Relaxed point defects in Ru3Rh2 (P21/m)

Each is one defect in a periodic cell, named by the atoms that it adds and removes. Nearby atoms may have rearranged, and its site needn't be the most stable one. Unless it was free, the lattice is the bulk crystal's, which may come from another functional.

Cu in place of one Ru atom (CuRh24Ru35), relaxed in r2SCAN:
60
Lattice="5.9742 3.786 6.0024 5.9923 -3.786 -6.01 0.009 7.572 -6.0062" pbc="T T T"
Ru 6.308 4.737 -9.934
Ru 3.935 4.731 -8.695
Ru 5.689 2.84 -8.082
Rh 7.473 0.946 -7.535
Rh 7.471 4.73 -7.522
Rh 3.309 2.839 -6.938
Rh 3.311 6.623 -6.937
Rh 9.292 6.627 -6.944
Ru 5.119 0.947 -6.334
Ru 5.128 4.747 -6.33
Ru 6.865 -0.947 -5.687
Ru 6.861 2.84 -5.687
Ru 0.882 6.63 -5.683
Ru 6.864 6.628 -5.682
Rh 8.679 0.955 -5.094
Rh 2.697 4.732 -5.075
Rh 8.683 4.731 -5.091
Rh 4.508 -0.948 -4.489
Rh 4.508 2.837 -4.489
Rh 4.505 6.622 -4.489
Rh 10.491 6.635 -4.491
Ru 0.305 4.752 -3.965
Ru 6.307 0.928 -3.931
Ru 6.292 4.728 -3.929
Ru 6.327 8.516 -3.946
Ru 8.036 -0.922 -3.33
Ru 2.069 2.839 -3.321
Ru 8.05 2.844 -3.321
Ru 2.048 6.606 -3.322
Ru 8.045 6.629 -3.323
Ru 9.906 0.933 -2.69
Ru 3.921 0.952 -2.698
Ru 3.927 4.744 -2.684
Ru 9.91 4.727 -2.691
Cu 3.906 8.518 -2.707
Ru 5.686 -0.946 -2.082
Ru 5.68 2.836 -2.081
Ru 11.658 2.844 -2.08
Ru 5.704 6.605 -2.07
Rh 1.484 0.938 -1.519
Rh 7.464 0.948 -1.527
Rh 7.458 4.744 -1.53
Rh 7.463 8.516 -1.53
Rh 3.294 2.836 -0.932
Rh 9.275 2.845 -0.939
Rh 3.3 6.627 -0.936
Ru 5.101 0.946 -0.313
Ru 11.1 0.946 -0.343
Ru 5.11 4.715 -0.315
Ru 5.108 8.513 -0.32
Ru 6.854 2.842 0.329
Ru 6.853 6.625 0.327
Rh 2.688 0.949 0.93
Rh 8.661 0.938 0.924
Rh 8.672 4.733 0.927
Rh 4.496 2.842 1.516
Rh 4.499 6.619 1.52
Ru 6.29 4.729 2.085
Ru 8.04 2.834 2.678
Ru 5.7 2.862 3.934

Cu in place of one Rh atom (CuRh23Ru36), relaxed in r2SCAN:
60
Lattice="5.9742 3.786 6.0024 5.9923 -3.786 -6.01 0.009 7.572 -6.0062" pbc="T T T"
Ru 6.319 4.731 -9.939
Ru 3.957 4.74 -8.701
Ru 5.693 2.842 -8.082
Rh 7.48 4.733 -7.534
Rh 3.31 2.844 -6.941
Rh 3.304 6.633 -6.932
Rh 9.296 6.632 -6.942
Ru 5.139 0.931 -6.333
Ru 5.122 4.736 -6.327
Ru 6.865 -0.933 -5.686
Ru 6.869 2.844 -5.679
Ru 0.882 6.619 -5.68
Ru 6.861 6.634 -5.679
Rh 8.68 0.943 -5.072
Rh 2.699 4.741 -5.067
Rh 8.684 4.734 -5.076
Rh 4.512 -0.943 -4.486
Rh 4.51 2.842 -4.488
Rh 4.505 6.633 -4.483
Rh 10.493 6.627 -4.485
Ru 6.29 0.953 -3.936
Ru 0.305 4.729 -3.925
Ru 6.289 4.743 -3.941
Ru 6.288 8.518 -3.935
Ru 8.055 -0.941 -3.319
Ru 2.07 2.838 -3.321
Ru 8.054 2.849 -3.323
Ru 2.072 6.631 -3.315
Ru 8.057 6.627 -3.322
Ru 3.922 0.946 -2.679
Ru 9.914 0.949 -2.697
Ru 3.93 4.722 -2.68
Ru 9.908 4.736 -2.69
Ru 3.928 8.516 -2.667
Ru 5.686 -0.944 -2.074
Ru 5.688 2.846 -2.072
Ru 11.672 2.842 -2.083
Ru 5.685 6.628 -2.072
Rh 7.469 0.937 -1.534
Rh 1.482 0.951 -1.528
Rh 1.491 4.744 -1.535
Rh 7.472 4.736 -1.524
Rh 7.472 8.523 -1.526
Rh 3.295 2.836 -0.924
Rh 9.285 2.839 -0.939
Rh 3.302 6.622 -0.93
Ru 5.141 0.948 -0.341
Ru 11.103 0.949 -0.328
Ru 5.116 4.73 -0.32
Ru 5.12 8.538 -0.349
Ru 6.856 2.838 0.322
Ru 6.864 6.63 0.324
Cu 2.709 0.948 0.9
Rh 8.671 0.949 0.933
Rh 8.672 4.736 0.922
Rh 4.498 2.834 1.519
Rh 4.501 6.628 1.52
Ru 6.29 4.724 2.073
Ru 8.048 2.847 2.683
Ru 5.677 2.847 3.93
